Relaxed crystal structures

CsLi3S2 (C2/m), relaxed in r2SCAN:
{"group": "C2/m", "cell": {"a": 16.117, "b": 4.194, "c": 8.459, "beta": 112.74}, "sites": [["Cs", "4i", 0.3666, 0, 0.9571], ["Li", "4i", 0.0956, 0, 0.6294], ["Li", "4i", 0.5616, 0, 0.3917], ["Li", "4i", 0.1888, 0, 0.4563], ["S", "4i", 0.0262, 0, 0.2781], ["S", "4i", 0.691, 0, 0.6461]]}

Li3SbS3 (R3c), relaxed in r2SCAN:
{"group": "R3c", "cell": {"a": 10.691, "c": 8.456}, "sites": [["Li", "18b", 0.2858, 0.3505, 0.255], ["Sb", "6a", 0, 0, -0.0305], ["S", "18b", 0.2376, 0.1157, 0.3413]]}

Li4HgS3 (C2/m), relaxed in r2SCAN:
{"group": "C2/m", "cell": {"a": 5.792, "b": 5.952, "c": 9.415, "beta": 104.53}, "sites": [["Hg", "2a", 0, 0, 0], ["S", "4i", 0.8609, 0, 0.2106], ["S", "2d", 0, 0.5, 0.5], ["Li", "8j", 0.1742, 0.2414, 0.3452]]}

Li6Hg2S5 (Fmm2), relaxed in r2SCAN:
{"group": "Fmm2", "cell": {"a": 31.215, "b": 6.042, "c": 5.87}, "sites": [["S", "4a", 0, 0, 0.5], ["S", "8d", 0.0831, 0, -0.0172], ["Li", "16e", 0.0451, 0.2428, 0.2396], ["Hg", "8d", 0.1472, 0, 0.181], ["S", "8d", 0.2114, 0, 0.3785], ["Li", "8b", 0.25, 0.25, 0.6325]]}

Li6Hg2S5 (C2/m), relaxed in r2SCAN:
{"group": "C2/m", "cell": {"a": 5.862, "b": 6.056, "c": 15.675, "beta": 94.34}, "sites": [["S", "2b", 0, 0.5, 0], ["S", "4i", 0.0537, 0, 0.1657], ["Li", "8j", 0.7811, 0.242, 0.09], ["Hg", "4i", 0.8832, 0, 0.2942], ["S", "4i", 0.7168, 0, 0.4235], ["Li", "4h", 0, 0.2333, 0.5]]}
